Relaxed surfaces of TaTiBi (P4/nmm)

Miller indices refer to the conventional cell with roughly a = 3.3 Å, c = 11.1 Å. A slab's termination, or an adsorbate's site, needn't be the most stable one. Unless it was free, the lattice is the bulk crystal's, which may come from another functional.

A (001) slab (2 Bi, 2 Ta and 2 Ti atoms), relaxed in r2SCAN:
6
Lattice="3.4095 0 0 0 3.4095 0 0 0 23.0182" pbc="T T F"
Bi 0.852 0.852 7.471
Ti 2.557 2.557 9.255
Ta 0.852 0.852 10.739
Ta 2.557 2.557 12.279
Ti 0.852 0.852 13.763
Bi 2.557 2.557 15.548
